Relaxed surfaces of MgZnPd2 (I4/mmm)

Miller indices refer to the conventional cell with roughly a = 4.2 Å, c = 6.6 Å. A slab's termination, or an adsorbate's site, needn't be the most stable one. Unless it was free, the lattice is the bulk crystal's, which may come from another functional.

A (112) slab (7 Mg, 14 Pd and 7 Zn atoms), relaxed in r2SCAN:
28
Lattice="4.4895 0 0 0 5.8818 0 0 0 27.6524" pbc="T T F"
Mg 2.27 2.941 6.959
Zn 2.268 0 7.166
Pd 0.028 1.439 7.309
Pd 0.028 4.443 7.309
Pd 2.358 1.492 9.347
Pd 2.358 4.39 9.347
Zn 0.134 2.941 9.4
Mg 0.123 0 9.456
Zn 2.589 0 11.575
Pd 0.347 1.478 11.623
Mg 2.593 2.941 11.589
Pd 0.347 4.404 11.623
Mg 0.637 0 13.826
Pd 2.881 1.468 13.826
Zn 0.637 2.941 13.826
Pd 2.881 4.414 13.826
Pd 0.926 1.478 16.029
Pd 0.926 4.404 16.029
Zn 3.174 0 16.077
Mg 3.169 2.941 16.063
Mg 1.15 0 18.196
Pd 3.404 1.492 18.305
Zn 1.139 2.941 18.253
Pd 3.404 4.39 18.305
Pd 1.246 1.439 20.344
Pd 1.246 4.443 20.344
Zn 3.495 0 20.487
Mg 3.492 2.941 20.693

A (100) slab (7 Mg, 14 Pd and 7 Zn atoms), relaxed in r2SCAN:
28
Lattice="4.159 0 0 0 6.7843 0 0 0 26.7971" pbc="T T F"
Mg 0 0 7.005
Zn 0 3.392 7.133
Pd 2.08 1.796 7.262
Pd 2.08 4.988 7.262
Zn 2.08 0 9.185
Pd 0 1.659 9.222
Pd 0 5.126 9.222
Mg 2.08 3.392 9.306
Mg 0 0 11.31
Pd 2.08 1.681 11.318
Zn 0 3.392 11.31
Pd 2.08 5.103 11.318
Zn 2.08 0 13.399
Pd 0 1.69 13.399
Mg 2.08 3.392 13.399
Pd 0 5.094 13.399
Mg 0 0 15.487
Pd 2.08 1.681 15.48
Zn 0 3.392 15.487
Pd 2.08 5.103 15.48
Mg 2.08 3.392 17.491
Zn 2.08 0 17.612
Pd 0 1.659 17.575
Pd 0 5.126 17.575
Pd 2.08 1.796 19.535
Pd 2.08 4.988 19.535
Zn 0 3.392 19.664
Mg 0 0 19.792

A (213) slab (16 Mg, 32 Pd and 16 Zn atoms), relaxed in r2SCAN:
64
Lattice="4.4895 0 0 -0.6366 18.1963 0 0 0 25.8121" pbc="T T F"
Mg -0.275 18.13 7.249
Pd 2.576 1.433 7.719
Pd -0.048 10.575 7.758
Zn 0.298 2.84 7.909
Zn 2.189 11.872 7.932
Pd 2.523 4.205 8.375
Mg 0.243 5.726 8.387
Pd -0.064 13.315 8.373
Mg 2.159 14.818 8.366
Pd -0.103 16.172 9.03
Pd 2.465 7.094 9.054
Zn 0.18 8.502 9.246
Zn 2.103 17.59 9.28
Pd 2.358 9.898 9.62
Pd 0.447 0.858 9.696
Mg 2.687 2.296 10.132
Mg 0.112 11.353 10.116
Pd 0.415 3.764 10.382
Pd 2.323 12.851 10.383
Zn 2.66 5.165 10.757
Zn 0.084 14.235 10.762
Pd 0.376 6.582 11.075
Pd 2.294 15.664 11.066
Mg 2.617 8.014 11.475
Mg 0.052 17.102 11.488
Pd 2.924 0.315 11.835
Pd 0.363 9.407 11.852
Zn 2.573 10.862 12.15
Zn 0.664 1.795 12.192
Pd 2.906 3.214 12.579
Pd 0.318 12.28 12.561
Mg 0.648 4.635 12.904
Mg 2.551 13.7 12.908
Pd 0.293 15.12 13.233
Pd 2.882 6.055 13.252
Zn 2.535 16.539 13.62
Zn 0.627 7.472 13.662
Pd 2.836 8.927 13.96
Pd 0.276 18.019 13.977
Mg 3.147 1.232 14.324
Mg 0.583 10.321 14.337
Pd 0.906 2.67 14.746
Pd 2.824 11.753 14.737
Zn 3.115 4.1 15.05
Zn 0.539 13.17 15.055
Pd 0.877 5.484 15.429
Pd 2.784 14.571 15.43
Mg 3.087 6.982 15.696
Mg 0.512 16.039 15.68
Pd 2.752 17.477 16.117
Pd 0.842 8.437 16.192
Zn 1.097 0.744 16.532
Zn 3.019 9.833 16.566
Pd 3.302 2.162 16.782
Pd 0.735 11.24 16.758
Mg 1.041 3.517 17.446
Pd 3.264 5.02 17.439
Mg 2.956 12.608 17.425
Pd 0.677 14.129 17.437
Zn 1.011 6.463 17.88
Zn 2.901 15.494 17.903
Pd 3.248 7.76 18.054
Pd 0.623 16.902 18.093
Mg 3.475 0.204 18.564

A (101) slab (8 Mg, 16 Pd and 8 Zn atoms), relaxed in r2SCAN with the first 14 atoms held:
32
Lattice="4.4895 0 0 -0.6366 7.3719 0 0 0 28.5032" pbc="T T F"
Mg 0.637 2.014 11.592
Mg 2.563 5.7 11.592
Pd 2.881 3.187 12.479
Pd 0.318 6.873 12.479
Zn 3.2 0.674 13.365
Zn 0.637 4.36 13.365
Pd 0.955 1.847 14.252
Pd 2.881 5.533 14.252
Mg 3.2 3.021 15.138
Mg 0.637 6.706 15.138
Pd 3.518 0.508 16.024
Pd 0.955 4.194 16.024
Zn 1.273 1.681 16.911
Zn 3.2 5.367 16.911
Pd -0.122 7.094 7.447
Mg 2.734 1.039 7.903
Mg 0.18 4.525 7.971
Pd 2.344 5.818 8.936
Pd 0.454 2.106 8.997
Zn 2.635 3.337 9.762
Zn 0.092 6.973 9.879
Pd 2.891 0.858 10.7
Pd 0.338 4.495 10.685
Pd 3.499 2.891 17.775
Pd 0.944 6.519 17.758
Mg 3.791 0.366 18.601
Mg 1.247 4.041 18.8
Pd 1.536 1.541 19.567
Pd 3.461 5.234 19.562
Zn 3.706 2.707 20.368
Zn 1.141 6.475 20.459
Pd 3.994 0.252 21.066
